Relaxed structures from a DFT study of an adatom of Cu on free-standing monolayer 2H-WSe2

They can include metastable forms and reference structures, such as a clean host or a free molecule. Learned potentials proposed many of the starting structures, and made any amorphous part.

A slab (CuSe72W36, charge +2, net moment 1 μB), relaxed in r2SCAN+rVV10:
109
Lattice="19.7951 0 0 -9.8975 17.143 0 0 0 19" pbc="T T F"
Se 6.593 1.905 7.245
Se 9.898 1.909 7.234
Se 13.204 1.905 7.245
Se 4.949 4.758 7.248
Se 8.251 4.76 7.234
Se 11.546 4.76 7.233
Se 14.847 4.758 7.247
Se -3.302 7.615 7.235
Se 0 7.611 7.243
Se 3.303 7.614 7.235
Se 6.598 7.616 7.234
Se 9.898 7.622 7.233
Se 13.198 7.617 7.233
Se -4.952 10.479 7.235
Se -1.649 10.475 7.232
Se 1.65 10.474 7.232
Se 4.951 10.479 7.235
Se 8.255 10.478 7.247
Se 11.541 10.478 7.247
Se -3.308 13.336 7.241
Se 0.001 13.338 7.232
Se 3.31 13.337 7.241
Se -1.649 16.192 7.237
Se 1.652 16.192 7.237
Se 0.001 1.889 7.33
Se 3.299 1.902 7.273
Se 16.498 1.901 7.273
Se -1.648 4.749 7.261
Se 1.649 4.748 7.261
Se -6.607 13.338 7.264
Se 6.608 13.337 7.264
Se 9.898 13.338 7.27
Se -8.264 16.197 7.329
Se -4.958 16.199 7.263
Se 4.959 16.199 7.264
Se 8.265 16.198 7.329
W 6.609 0.002 8.914
W 9.899 0.005 8.901
W 13.188 0.003 8.914
W 4.957 2.861 8.927
W 8.247 2.857 8.904
W 11.55 2.857 8.904
W 14.841 2.861 8.927
W -3.3 5.719 8.913
W 0.001 5.714 8.923
W 3.301 5.718 8.914
W 6.606 5.714 8.904
W 9.899 5.718 8.9
W 13.19 5.715 8.904
W -4.949 8.574 8.901
W -1.655 8.571 8.902
W 1.655 8.57 8.902
W 4.951 8.574 8.901
W 8.247 8.565 8.904
W 11.549 8.565 8.904
W -3.297 11.426 8.902
W 0.001 11.433 8.897
W 3.297 11.426 8.902
W 6.598 11.416 8.914
W 9.898 11.428 8.927
W 13.197 11.417 8.913
W -4.946 14.289 8.923
W -1.651 14.284 8.902
W 1.652 14.284 8.902
W 4.947 14.289 8.924
W 0.001 0.001 9.006
W 3.318 0.015 8.957
W 16.478 0.015 8.956
W 1.679 2.867 8.955
W 18.117 2.868 8.955
W 8.254 14.257 8.955
W 11.542 14.256 8.955
Se 3.329 1.919 10.62
Se 6.614 1.906 10.583
Se 9.898 1.908 10.57
Se 13.183 1.907 10.583
Se 16.468 1.919 10.62
Se -1.663 4.796 10.597
Se 1.664 4.796 10.598
Se 4.96 4.776 10.581
Se 8.255 4.763 10.57
Se 11.542 4.763 10.571
Se 14.836 4.777 10.58
Se -3.304 7.628 10.573
Se 0 7.633 10.573
Se 3.305 7.628 10.573
Se 6.597 7.617 10.571
Se 9.898 7.617 10.571
Se 13.199 7.618 10.57
Se -4.941 10.47 10.573
Se -1.645 10.477 10.566
Se 1.646 10.476 10.566
Se 4.941 10.47 10.574
Se 8.245 10.459 10.581
Se 11.551 10.459 10.581
Se -6.574 13.302 10.595
Se -3.29 13.326 10.575
Se 0 13.333 10.567
Se 3.291 13.326 10.576
Se 6.575 13.3 10.595
Se 9.898 13.304 10.622
Se -4.91 16.189 10.597
Se -1.637 16.187 10.572
Se 1.639 16.187 10.572
Se 4.912 16.188 10.597
Se 0.001 2.029 10.651
Se -8.143 16.127 10.654
Se 8.144 16.127 10.654
Cu 0 0.004 11.768

A slab (CuSe72W36, charge +1), relaxed in r2SCAN+rVV10:
109
Lattice="19.7951 0 0 -9.8975 17.143 0 0 0 19" pbc="T T F"
Se 9.898 1.907 7.246
Se 8.249 4.762 7.246
Se 11.547 4.762 7.246
Se -3.299 7.617 7.248
Se 3.301 7.617 7.248
Se 6.601 7.618 7.246
Se 9.898 7.619 7.246
Se 13.196 7.618 7.246
Se -4.95 10.476 7.248
Se -1.65 10.475 7.245
Se 1.651 10.475 7.245
Se 4.952 10.476 7.248
Se 0.001 13.334 7.245
Se -1.65 16.192 7.248
Se 1.651 16.192 7.248
Se 0.001 1.889 7.335
Se 3.299 1.904 7.28
Se 6.596 1.907 7.257
Se 13.2 1.907 7.257
Se 16.498 1.904 7.28
Se -1.651 4.752 7.272
Se 1.652 4.752 7.272
Se 4.95 4.758 7.257
Se 14.846 4.757 7.257
Se 0.001 7.611 7.254
Se 8.253 10.477 7.257
Se 11.544 10.477 7.257
Se -6.607 13.336 7.272
Se -3.305 13.337 7.254
Se 3.307 13.337 7.254
Se 6.608 13.336 7.272
Se 9.898 13.335 7.28
Se -8.261 16.198 7.334
Se -4.955 16.196 7.272
Se 4.957 16.196 7.272
Se 8.262 16.198 7.334
W 6.608 0.002 8.923
W 9.898 0.002 8.912
W 13.188 0.002 8.923
W 4.955 2.86 8.935
W 8.251 2.86 8.915
W 11.545 2.86 8.915
W 14.841 2.86 8.935
W 0.001 5.714 8.932
W 3.307 5.721 8.923
W 6.603 5.715 8.915
W 9.898 5.714 8.912
W 13.193 5.715 8.915
W 16.49 5.721 8.923
W -4.95 8.57 8.912
W -1.65 8.572 8.913
W 1.652 8.572 8.913
W 4.951 8.57 8.912
W 8.25 8.567 8.915
W 11.547 8.567 8.915
W -3.299 11.427 8.913
W 0.001 11.428 8.91
W 3.3 11.427 8.913
W 6.597 11.419 8.923
W 9.898 11.422 8.935
W 13.2 11.419 8.923
W -4.948 14.285 8.932
W -1.648 14.287 8.913
W 1.649 14.287 8.913
W 4.949 14.285 8.932
W 0.001 0 9.007
W 3.322 0.017 8.96
W 16.474 0.017 8.96
W 1.676 2.867 8.96
W 18.12 2.867 8.96
W 8.253 14.258 8.96
W 11.544 14.258 8.96
Se 3.327 1.92 10.624
Se 6.615 1.908 10.59
Se 9.898 1.905 10.58
Se 13.181 1.908 10.59
Se 16.47 1.92 10.624
Se -1.665 4.795 10.603
Se 1.666 4.795 10.603
Se 4.961 4.774 10.59
Se 8.253 4.764 10.58
Se 11.544 4.764 10.58
Se 14.836 4.774 10.59
Se -3.302 7.629 10.582
Se 0.001 7.63 10.584
Se 3.303 7.629 10.582
Se 6.6 7.618 10.58
Se 9.898 7.614 10.58
Se 13.197 7.618 10.58
Se -4.941 10.468 10.582
Se -1.647 10.477 10.577
Se 1.648 10.477 10.577
Se 4.943 10.468 10.582
Se 8.243 10.46 10.59
Se 11.553 10.46 10.59
Se -6.576 13.302 10.603
Se -3.289 13.328 10.584
Se 0.001 13.331 10.577
Se 3.29 13.328 10.584
Se 6.578 13.302 10.603
Se 9.898 13.303 10.624
Se -4.911 16.188 10.602
Se -1.639 16.188 10.582
Se 1.64 16.188 10.582
Se 4.912 16.187 10.602
Se 0.001 2.028 10.655
Se -8.14 16.128 10.655
Se 8.141 16.128 10.655
Cu 0 -0.001 11.755

A slab (CuSe72W36, charge +1), relaxed in r2SCAN+rVV10:
109
Lattice="19.7951 0 0 -9.8975 17.143 0 0 0 19" pbc="T T F"
Se 3.304 1.909 7.136
Se 6.601 1.905 7.129
Se 9.897 1.905 7.13
Se 13.194 1.909 7.137
Se -1.65 4.756 7.143
Se 1.655 4.762 7.137
Se 4.951 4.763 7.13
Se 8.248 4.763 7.127
Se 11.545 4.763 7.131
Se 14.84 4.763 7.136
Se -3.3 7.615 7.135
Se 0.001 7.615 7.135
Se 3.301 7.62 7.13
Se 6.599 7.619 7.128
Se 9.896 7.618 7.128
Se 13.194 7.62 7.129
Se -4.949 10.475 7.131
Se -1.649 10.475 7.131
Se 1.651 10.476 7.132
Se 4.949 10.475 7.131
Se 8.248 10.474 7.131
Se 11.547 10.474 7.13
Se -6.601 13.334 7.135
Se -3.299 13.334 7.13
Se 0.003 13.335 7.131
Se 3.305 13.336 7.137
Se 6.601 13.328 7.138
Se 9.897 13.327 7.137
Se -8.251 16.192 7.144
Se -4.951 16.193 7.135
Se -1.648 16.192 7.131
Se 1.655 16.194 7.136
Se 4.956 16.193 7.146
Se 0.008 1.908 7.164
Se 16.49 1.909 7.165
Se 8.25 16.182 7.165
W 3.299 0.003 8.806
W 6.6 0.002 8.797
W 9.898 0.002 8.797
W 13.2 0.003 8.807
W -1.648 2.869 8.819
W 1.677 2.871 8.811
W 4.957 2.859 8.799
W 8.248 2.859 8.795
W 11.541 2.859 8.8
W 14.821 2.873 8.811
W 0.001 5.712 8.806
W 3.305 5.72 8.799
W 6.601 5.715 8.795
W 9.895 5.715 8.795
W 13.191 5.72 8.799
W 16.494 5.712 8.806
W -1.65 8.571 8.798
W 1.652 8.571 8.797
W 4.95 8.57 8.796
W 8.247 8.569 8.795
W 11.545 8.57 8.795
W 14.843 8.571 8.797
W -3.299 11.428 8.796
W 0.001 11.429 8.796
W 3.301 11.427 8.799
W 6.597 11.421 8.801
W 9.899 11.42 8.8
W 13.195 11.426 8.797
W -8.249 14.284 8.806
W -4.948 14.285 8.798
W -1.648 14.286 8.796
W 1.652 14.287 8.799
W 4.953 14.286 8.808
W 8.25 14.256 8.813
W -9.886 17.136 8.819
W 6.591 17.137 8.82
Se 0.026 1.918 10.486
Se 3.323 1.907 10.471
Se 6.605 1.905 10.463
Se 9.892 1.906 10.463
Se 13.176 1.908 10.473
Se 16.474 1.919 10.486
Se -1.65 4.775 10.478
Se 1.663 4.78 10.471
Se 4.956 4.766 10.464
Se 8.248 4.763 10.461
Se 11.54 4.766 10.464
Se 14.833 4.78 10.472
Se -3.302 7.623 10.464
Se 0.002 7.623 10.465
Se 3.303 7.624 10.464
Se 6.599 7.618 10.462
Se 9.896 7.618 10.461
Se 13.192 7.624 10.464
Se -4.948 10.476 10.462
Se -1.649 10.477 10.462
Se 1.649 10.476 10.463
Se 4.946 10.47 10.465
Se 8.248 10.467 10.465
Se 11.55 10.469 10.464
Se -6.594 13.328 10.465
Se -3.297 13.333 10.462
Se 0 13.333 10.463
Se 3.297 13.33 10.467
Se 6.592 13.313 10.473
Se 9.908 13.312 10.473
Se -8.234 16.182 10.478
Se -4.943 16.19 10.464
Se -1.649 16.191 10.462
Se 1.646 16.191 10.466
Se 4.94 16.185 10.479
Se 8.25 16.163 10.487
Cu 18.148 0.953 11.873

A slab (CuSe72W36, net moment 1 μB), relaxed in r2SCAN+rVV10:
109
Lattice="19.7951 0 0 -9.8975 17.143 0 0 0 19" pbc="T T F"
Se 3.303 1.905 7.034
Se 6.602 1.904 7.036
Se 9.897 1.904 7.038
Se 13.194 1.905 7.037
Se 1.652 4.764 7.035
Se 4.951 4.763 7.036
Se 8.249 4.762 7.037
Se 11.546 4.762 7.038
Se 14.844 4.764 7.036
Se -3.299 7.614 7.041
Se -0.001 7.614 7.04
Se 3.3 7.621 7.036
Se 6.599 7.619 7.037
Se 9.897 7.618 7.037
Se 13.196 7.62 7.036
Se -4.949 10.476 7.037
Se -1.649 10.475 7.037
Se 1.65 10.476 7.037
Se 4.948 10.475 7.036
Se 8.248 10.474 7.036
Se 11.548 10.474 7.035
Se -6.601 13.336 7.039
Se -3.299 13.334 7.037
Se 0.003 13.334 7.038
Se 3.304 13.337 7.042
Se 6.598 13.331 7.036
Se 9.899 13.33 7.035
Se -4.952 16.192 7.04
Se -1.648 16.191 7.037
Se 1.656 16.193 7.042
Se -0.004 1.902 7.059
Se 16.502 1.902 7.06
Se -1.65 4.75 7.052
Se -8.257 16.196 7.051
Se 4.961 16.197 7.054
Se 8.25 16.196 7.058
W 0 0.001 8.731
W 3.298 0.004 8.707
W 6.6 0.001 8.702
W 9.898 0 8.704
W 13.201 0.005 8.711
W 16.501 0.001 8.732
W -1.648 2.855 8.732
W 1.664 2.865 8.695
W 4.954 2.857 8.7
W 8.249 2.858 8.703
W 11.544 2.857 8.703
W 14.833 2.865 8.697
W 0.003 5.71 8.708
W 3.302 5.717 8.701
W 6.6 5.715 8.702
W 9.896 5.715 8.703
W 13.194 5.718 8.702
W 16.493 5.71 8.709
W -4.95 8.571 8.702
W -1.65 8.571 8.703
W 1.65 8.571 8.702
W 4.95 8.571 8.702
W 8.248 8.57 8.702
W 11.546 8.571 8.702
W -6.599 11.428 8.701
W -3.299 11.429 8.701
W 0 11.429 8.702
W 3.3 11.428 8.703
W 6.598 11.425 8.701
W 9.899 11.424 8.701
W -4.948 14.285 8.703
W -1.649 14.286 8.702
W 1.651 14.286 8.705
W 4.955 14.285 8.709
W 8.249 14.271 8.696
W 11.543 14.285 8.707
Se 0.01 1.91 10.409
Se 3.308 1.91 10.369
Se 6.601 1.905 10.368
Se 9.896 1.905 10.369
Se 13.191 1.911 10.372
Se 16.489 1.91 10.41
Se -1.649 4.771 10.383
Se 1.659 4.766 10.369
Se 4.951 4.763 10.365
Se 8.248 4.762 10.369
Se 11.545 4.763 10.367
Se 14.838 4.766 10.371
Se -3.301 7.62 10.368
Se 0.001 7.62 10.368
Se 3.3 7.62 10.367
Se 6.599 7.619 10.368
Se 9.897 7.619 10.368
Se 13.195 7.621 10.368
Se -4.949 10.476 10.366
Se -1.65 10.477 10.367
Se 1.65 10.476 10.367
Se 4.948 10.474 10.367
Se 8.248 10.473 10.366
Se 11.548 10.475 10.367
Se -6.598 13.331 10.367
Se -3.298 13.333 10.367
Se 0 13.333 10.368
Se 3.301 13.332 10.369
Se 6.601 13.324 10.371
Se 9.897 13.324 10.37
Se -8.238 16.185 10.382
Se -4.947 16.191 10.367
Se -1.649 16.19 10.367
Se 1.65 16.191 10.37
Se 4.944 16.186 10.384
Se 8.251 16.181 10.409
Cu 18.148 0.955 11.966

A slab (CuSe72W36, charge +1), relaxed in HSE06:
109
Lattice="19.7233 0 0 -9.8616 17.0809 0 0 0 19" pbc="T T F"
Se 3.288 1.898 7.214
Se 6.573 1.9 7.196
Se 9.862 1.9 7.187
Se 13.151 1.9 7.196
Se 16.436 1.898 7.215
Se -1.645 4.737 7.209
Se 1.646 4.737 7.209
Se 4.932 4.742 7.196
Se 8.219 4.745 7.186
Se 11.505 4.745 7.186
Se 14.792 4.742 7.196
Se -3.288 7.59 7.189
Se 0 7.585 7.194
Se 3.288 7.59 7.188
Se 6.576 7.591 7.187
Se 9.862 7.591 7.186
Se 13.148 7.591 7.187
Se -4.932 10.438 7.189
Se -1.644 10.438 7.187
Se 1.645 10.438 7.187
Se 4.932 10.438 7.188
Se 8.221 10.439 7.196
Se 11.502 10.439 7.196
Se -6.582 13.287 7.209
Se -3.293 13.288 7.194
Se 0 13.286 7.187
Se 3.293 13.288 7.194
Se 6.582 13.287 7.209
Se 9.862 13.285 7.215
Se -4.936 16.137 7.209
Se -1.644 16.133 7.188
Se 1.644 16.133 7.188
Se 4.936 16.137 7.209
Se 0 1.884 7.265
Se -8.23 16.139 7.265
Se 8.23 16.138 7.265
W 9.862 0.002 8.849
W 9.862 5.694 8.849
W -4.932 8.54 8.85
W 4.932 8.54 8.849
W 0 11.387 8.848
W 0 0 8.936
W 3.308 0.016 8.89
W 6.583 0.002 8.858
W 13.141 0.002 8.858
W 16.415 0.016 8.89
W 4.937 2.85 8.868
W 8.221 2.85 8.851
W 11.503 2.849 8.851
W 14.787 2.85 8.868
W 1.668 2.857 8.89
W 18.056 2.857 8.89
W 0 5.693 8.867
W 3.293 5.7 8.858
W 6.578 5.695 8.851
W 13.145 5.695 8.852
W 16.43 5.7 8.859
W -1.645 8.541 8.851
W 1.645 8.541 8.851
W 8.219 8.537 8.851
W 11.505 8.537 8.852
W -3.287 11.386 8.851
W 3.288 11.386 8.851
W 6.572 11.379 8.859
W 9.862 11.381 8.869
W 13.151 11.379 8.859
W -4.931 14.234 8.867
W -1.642 14.235 8.851
W 1.643 14.235 8.851
W 4.931 14.234 8.867
W 8.222 14.208 8.89
W 11.502 14.208 8.891
Se 6.59 1.901 10.521
Se 9.862 1.899 10.513
Se 13.134 1.901 10.521
Se 8.222 4.747 10.513
Se 11.502 4.747 10.513
Se -1.658 4.775 10.533
Se 1.658 4.775 10.533
Se 4.941 4.756 10.521
Se 14.782 4.756 10.521
Se -3.29 7.6 10.516
Se 0 7.601 10.517
Se 3.291 7.6 10.516
Se 6.575 7.591 10.513
Se 9.862 7.587 10.513
Se 13.148 7.591 10.513
Se -4.925 10.431 10.516
Se -1.642 10.439 10.512
Se 1.642 10.439 10.512
Se 4.925 10.431 10.516
Se 8.213 10.424 10.521
Se 11.51 10.424 10.521
Se -6.555 13.257 10.533
Se -3.279 13.28 10.517
Se 0 13.283 10.512
Se 3.279 13.28 10.517
Se 6.556 13.257 10.533
Se -4.897 16.13 10.533
Se -1.634 16.13 10.516
Se 1.634 16.13 10.516
Se 4.898 16.129 10.533
Se 3.313 1.913 10.55
Se 16.41 1.913 10.55
Se 0 2.002 10.569
Se 9.862 13.255 10.551
Se -8.127 16.08 10.569
Se 8.127 16.079 10.569
Cu 0.001 0 11.814

A slab (CuSe72W36, net moment 1 μB), relaxed in HSE06:
109
Lattice="19.7233 0 0 -9.8616 17.0809 0 0 0 19" pbc="T T F"
Se 9.862 1.897 7.046
Se 8.218 4.744 7.045
Se 11.505 4.744 7.045
Se -3.287 7.59 7.049
Se 3.287 7.59 7.048
Se 6.574 7.591 7.046
Se 9.862 7.591 7.045
Se 13.149 7.591 7.046
Se -4.932 10.439 7.049
Se -1.644 10.438 7.048
Se 1.644 10.438 7.048
Se 4.932 10.439 7.049
Se 0 13.286 7.048
Se -1.645 16.132 7.049
Se 1.645 16.132 7.049
Se 0 1.884 7.084
Se 3.286 1.897 7.062
Se 6.573 1.898 7.05
Se 13.15 1.898 7.05
Se 16.437 1.897 7.062
Se -1.644 4.735 7.06
Se 1.644 4.735 7.06
Se 4.931 4.743 7.05
Se 14.792 4.743 7.05
Se 0 7.585 7.052
Se 8.219 10.439 7.05
Se 11.504 10.439 7.05
Se -6.583 13.289 7.06
Se -3.292 13.288 7.052
Se 3.292 13.288 7.052
Se 6.583 13.289 7.06
Se 9.862 13.286 7.062
Se -8.23 16.138 7.084
Se -4.939 16.137 7.06
Se 4.939 16.137 7.06
Se 8.229 16.138 7.084
W 3.291 0.011 8.729
W 6.578 0.002 8.714
W 9.862 0 8.709
W 13.146 0.002 8.714
W 16.432 0.011 8.73
W 1.655 2.844 8.729
W 4.936 2.849 8.716
W 8.22 2.848 8.708
W 11.504 2.848 8.708
W 14.787 2.849 8.716
W 18.068 2.845 8.729
W 0 5.691 8.719
W 3.29 5.695 8.714
W 6.576 5.694 8.708
W 9.862 5.693 8.706
W 13.147 5.694 8.708
W 16.433 5.695 8.714
W -4.931 8.54 8.709
W -1.644 8.54 8.71
W 1.644 8.54 8.71
W 4.931 8.54 8.709
W 8.218 8.538 8.708
W 11.505 8.538 8.708
W -3.288 11.387 8.71
W 0 11.387 8.709
W 3.288 11.387 8.71
W 6.574 11.383 8.714
W 9.861 11.381 8.716
W 13.149 11.383 8.714
W -4.933 14.235 8.719
W -1.644 14.234 8.71
W 1.644 14.234 8.71
W 4.933 14.235 8.719
W 8.226 14.225 8.729
W 11.498 14.225 8.73
W 0 0 8.758
Se 0 1.937 10.423
Se 3.304 1.907 10.395
Se 6.582 1.9 10.375
Se 9.862 1.898 10.37
Se 13.142 1.901 10.375
Se 16.419 1.907 10.395
Se 4.937 4.749 10.375
Se 8.22 4.746 10.369
Se 11.503 4.746 10.369
Se 14.786 4.749 10.375
Se -1.65 4.754 10.381
Se 1.65 4.754 10.381
Se -3.289 7.594 10.372
Se 0 7.594 10.374
Se 3.289 7.594 10.372
Se 6.575 7.591 10.37
Se 9.862 7.589 10.369
Se 13.148 7.591 10.37
Se -4.929 10.435 10.372
Se -1.643 10.438 10.371
Se 1.643 10.438 10.371
Se 4.929 10.435 10.372
Se 8.217 10.43 10.375
Se 11.506 10.43 10.375
Se -6.569 13.274 10.381
Se -3.285 13.284 10.374
Se 0 13.284 10.371
Se 3.285 13.283 10.374
Se 6.569 13.274 10.381
Se 9.862 13.266 10.395
Se -8.184 16.112 10.423
Se -4.919 16.132 10.381
Se -1.64 16.131 10.372
Se 1.64 16.131 10.372
Se 4.919 16.132 10.381
Se 8.184 16.112 10.423
Cu 0 0 11.955

A slab (CuSe72W36, net moment 1 μB), relaxed in HSE06:
109
Lattice="19.7233 0 0 -9.8616 17.0809 0 0 0 19" pbc="T T F"
Se 3.287 1.898 6.943
Se 6.575 1.897 6.938
Se 9.862 1.897 6.938
Se 13.15 1.898 6.942
Se 1.644 4.744 6.943
Se 4.931 4.744 6.938
Se 8.218 4.744 6.935
Se 11.506 4.745 6.938
Se 14.793 4.744 6.942
Se -3.285 7.587 6.945
Se -0.001 7.587 6.946
Se 3.287 7.592 6.938
Se 6.574 7.592 6.935
Se 9.863 7.592 6.935
Se 13.151 7.592 6.938
Se -4.93 10.439 6.941
Se -1.643 10.437 6.943
Se 1.644 10.439 6.941
Se 4.93 10.439 6.938
Se 8.219 10.439 6.938
Se 11.507 10.439 6.939
Se -6.577 13.289 6.946
Se -3.288 13.286 6.943
Se 0.001 13.286 6.943
Se 3.291 13.288 6.945
Se 6.576 13.285 6.942
Se 9.861 13.286 6.943
Se -4.935 16.133 6.946
Se -1.643 16.131 6.941
Se 1.649 16.133 6.945
Se -0.005 1.894 6.961
Se 16.442 1.895 6.961
Se -1.643 4.735 6.956
Se -8.226 16.137 6.956
Se 4.939 16.136 6.956
Se 8.218 16.138 6.961
W -0.003 0.001 8.63
W 3.286 0.004 8.61
W 6.575 0.001 8.603
W 9.862 0.001 8.602
W 13.151 0.004 8.61
W 16.439 0.001 8.63
W -1.643 2.844 8.63
W 4.934 2.847 8.601
W 8.219 2.847 8.599
W 11.503 2.847 8.6
W 1.652 2.851 8.602
W 14.785 2.851 8.601
W 0.003 5.69 8.61
W 3.29 5.696 8.601
W 6.576 5.694 8.597
W 9.861 5.694 8.597
W 13.147 5.696 8.601
W 16.434 5.69 8.61
W -4.931 8.54 8.603
W -1.643 8.54 8.606
W 1.645 8.54 8.603
W 4.932 8.54 8.599
W 8.219 8.539 8.597
W 11.505 8.54 8.599
W -6.574 11.387 8.603
W -3.287 11.387 8.604
W 0.001 11.387 8.604
W 3.288 11.387 8.603
W 6.574 11.384 8.601
W 9.863 11.385 8.601
W -4.931 14.234 8.606
W -1.643 14.234 8.604
W 1.644 14.234 8.605
W 4.936 14.233 8.61
W 8.218 14.226 8.602
W 11.501 14.233 8.61
Se -0.001 1.897 10.301
Se 3.295 1.904 10.269
Se 6.577 1.9 10.263
Se 9.86 1.9 10.262
Se 13.142 1.904 10.268
Se 16.438 1.897 10.3
Se 1.652 4.748 10.269
Se 4.935 4.747 10.26
Se 8.219 4.746 10.259
Se 11.502 4.747 10.26
Se 14.784 4.748 10.268
Se -1.643 4.754 10.279
Se -3.289 7.593 10.266
Se 0.003 7.593 10.266
Se 3.29 7.593 10.263
Se 6.576 7.591 10.259
Se 9.861 7.591 10.259
Se 13.147 7.593 10.263
Se -4.931 10.438 10.264
Se -1.643 10.439 10.266
Se 1.645 10.438 10.264
Se 4.932 10.436 10.263
Se 8.219 10.434 10.26
Se 11.506 10.435 10.263
Se -6.574 13.283 10.267
Se -3.286 13.285 10.266
Se 0 13.285 10.266
Se 3.288 13.283 10.266
Se 6.576 13.276 10.269
Se 9.861 13.276 10.269
Se -8.21 16.128 10.279
Se -4.928 16.133 10.267
Se -1.643 16.133 10.264
Se 1.642 16.133 10.266
Se 4.923 16.127 10.279
Se 8.218 16.134 10.301
Cu 18.08 0.951 12.065

A slab (CuSe72W36, charge -1), relaxed in r2SCAN+rVV10:
109
Lattice="19.7951 0 0 -9.8975 17.143 0 0 0 19" pbc="T T F"
Se -0.02 1.892 7.02
Se 3.296 1.905 6.989
Se 6.599 1.9 6.985
Se 9.898 1.9 6.985
Se 13.2 1.905 6.989
Se 16.517 1.893 7.02
Se -1.649 4.737 7.021
Se 1.649 4.759 6.989
Se 4.948 4.761 6.984
Se 8.248 4.76 6.98
Se 11.549 4.761 6.984
Se 14.848 4.759 6.989
Se -3.294 7.608 7
Se -0.004 7.608 7
Se 3.296 7.621 6.985
Se 6.598 7.619 6.98
Se 9.899 7.619 6.98
Se 13.201 7.621 6.986
Se -4.946 10.477 6.993
Se -1.649 10.475 6.996
Se 1.648 10.477 6.993
Se 4.945 10.478 6.985
Se 8.248 10.477 6.984
Se 11.551 10.478 6.986
Se -6.605 13.342 7
Se -3.3 13.333 6.996
Se 0.001 13.333 6.996
Se 3.306 13.342 7
Se 6.601 13.336 6.989
Se 9.896 13.336 6.989
Se -8.269 16.203 7.021
Se -4.96 16.192 7
Se -1.649 16.188 6.993
Se 1.661 16.192 7
Se 4.97 16.202 7.021
Se 8.248 16.214 7.019
W 1.65 2.858 8.642
W 4.953 2.856 8.649
W 8.248 2.857 8.648
W 11.543 2.856 8.649
W 14.845 2.857 8.642
W 3.301 5.718 8.649
W 6.601 5.715 8.645
W 9.896 5.715 8.645
W 13.195 5.718 8.649
W 4.949 8.571 8.648
W 8.248 8.569 8.645
W 11.547 8.571 8.648
W 6.596 11.425 8.649
W 9.9 11.425 8.649
W 8.248 14.285 8.642
W 3.294 0.011 8.667
W 6.598 0 8.656
W 9.898 0 8.656
W 13.202 0.011 8.667
W 16.513 0.009 8.714
W 19.778 0.009 8.714
W 18.146 2.837 8.715
W 0.008 5.704 8.668
W 16.489 5.704 8.668
W -4.948 8.57 8.656
W -1.649 8.572 8.663
W 1.65 8.57 8.656
W -6.598 11.429 8.656
W -3.298 11.429 8.66
W -0.001 11.429 8.66
W 3.3 11.429 8.656
W -4.948 14.285 8.663
W -1.649 14.285 8.66
W 1.649 14.285 8.663
W 4.962 14.284 8.667
W 11.535 14.284 8.668
Se 3.301 1.918 10.324
Se 6.6 1.907 10.317
Se 9.897 1.907 10.317
Se 13.195 1.918 10.325
Se -1.649 4.772 10.349
Se 1.663 4.756 10.325
Se 4.953 4.764 10.31
Se 8.248 4.765 10.311
Se 11.544 4.764 10.31
Se 14.834 4.756 10.325
Se -3.302 7.616 10.324
Se 0.003 7.616 10.324
Se 3.303 7.618 10.317
Se 6.601 7.617 10.311
Se 9.895 7.617 10.311
Se 13.194 7.618 10.317
Se -4.95 10.475 10.321
Se -1.649 10.477 10.327
Se 1.652 10.475 10.321
Se 4.951 10.473 10.317
Se 8.248 10.471 10.31
Se 11.546 10.473 10.317
Se -6.602 13.332 10.324
Se -3.298 13.332 10.327
Se -0.001 13.332 10.327
Se 3.303 13.332 10.324
Se 6.61 13.324 10.325
Se 9.887 13.325 10.325
Se -8.239 16.185 10.349
Se -4.949 16.194 10.324
Se -1.649 16.193 10.321
Se 1.651 16.194 10.324
Se 4.94 16.185 10.349
Se -0.005 1.901 10.411
Se 16.501 1.901 10.411
Se 8.248 16.196 10.411
Cu 18.147 0.95 12.02
